Relaxed crystal structures

BaNi2Ge (Pmmn), relaxed in r2SCAN:
{"group": "Pmmn", "origin": 2, "cell": {"a": 4.125, "b": 6.625, "c": 5.993}, "sites": [["Ba", "2b", 0.25, 0.75, 0.3783], ["Ni", "4e", 0.25, 0.5649, 0.9073], ["Ge", "2a", 0.25, 0.25, 0.1062]]}

BaNiGe (Pnma), relaxed in r2SCAN:
{"group": "Pnma", "cell": {"a": 6.014, "b": 4.176, "c": 12.049}, "sites": [["Ba", "4c", 0.6184, 0.25, 0.1484], ["Ni", "4c", 0.0944, 0.25, 0.0406], ["Ge", "4c", 0.1284, 0.75, 0.1189]]}

CaNiGe (P213), relaxed in r2SCAN:
{"group": "P2_13", "cell": {"a": 6.206}, "sites": [["Ca", "4a", 0.1351, 0.1351, 0.1351], ["Ni", "4a", 0.4172, 0.4172, 0.4172], ["Ge", "4a", 0.8349, 0.8349, 0.8349]]}

Ca2NiGe (Cmcm), relaxed in r2SCAN:
{"group": "Cmcm", "cell": {"a": 8.797, "b": 7.191, "c": 5.427}, "sites": [["Ca", "8g", 0.3222, 0.1511, 0.25], ["Ni", "4a", 0, 0, 0], ["Ge", "4c", 0, 0.2733, 0.25]]}

Na2NiGe (Cmcm), relaxed in r2SCAN:
{"group": "Cmcm", "cell": {"a": 8.967, "b": 6.999, "c": 5.306}, "sites": [["Na", "8g", 0.3268, 0.153, 0.25], ["Ni", "4a", 0, 0, 0], ["Ge", "4c", 0, 0.2621, 0.25]]}

SrNi3Ge2 (P63/mmc), relaxed in r2SCAN:
{"group": "P6_3/mmc", "cell": {"a": 4.019, "c": 14.212}, "sites": [["Sr", "2b", 0, 0, 0.25], ["Ni", "2a", 0, 0, 0], ["Ni", "4f", "1/3", "2/3", 0.0716], ["Ge", "4f", "1/3", "2/3", 0.9055]]}

NaNiGe (P213), relaxed in r2SCAN:
{"group": "P2_13", "cell": {"a": 6.233}, "sites": [["Na", "4a", 0.1371, 0.1371, 0.1371], ["Ni", "4a", 0.4038, 0.4038, 0.4038], ["Ge", "4a", 0.8475, 0.8475, 0.8475]]}

MgNiGe (F-43m), relaxed in r2SCAN:
{"group": "F-43m", "cell": {"a": 5.761}, "sites": [["Mg", "4a", 0, 0, 0], ["Ni", "4c", 0.25, 0.25, 0.25], ["Ge", "4b", 0.5, 0.5, 0.5]]}

LiNiGe (F-43m), relaxed in r2SCAN:
{"group": "F-43m", "cell": {"a": 5.549}, "sites": [["Li", "4a", 0, 0, 0], ["Ni", "4c", 0.25, 0.25, 0.25], ["Ge", "4b", 0.5, 0.5, 0.5]]}

CaNiGe2 (Cmcm), relaxed in r2SCAN:
{"group": "Cmcm", "cell": {"a": 4.218, "b": 17.066, "c": 4.049}, "sites": [["Ca", "4c", 0, 0.1085, 0.25], ["Ni", "4c", 0, 0.3211, 0.25], ["Ge", "4c", 0, 0.457, 0.25], ["Ge", "4c", 0, 0.7505, 0.25]]}
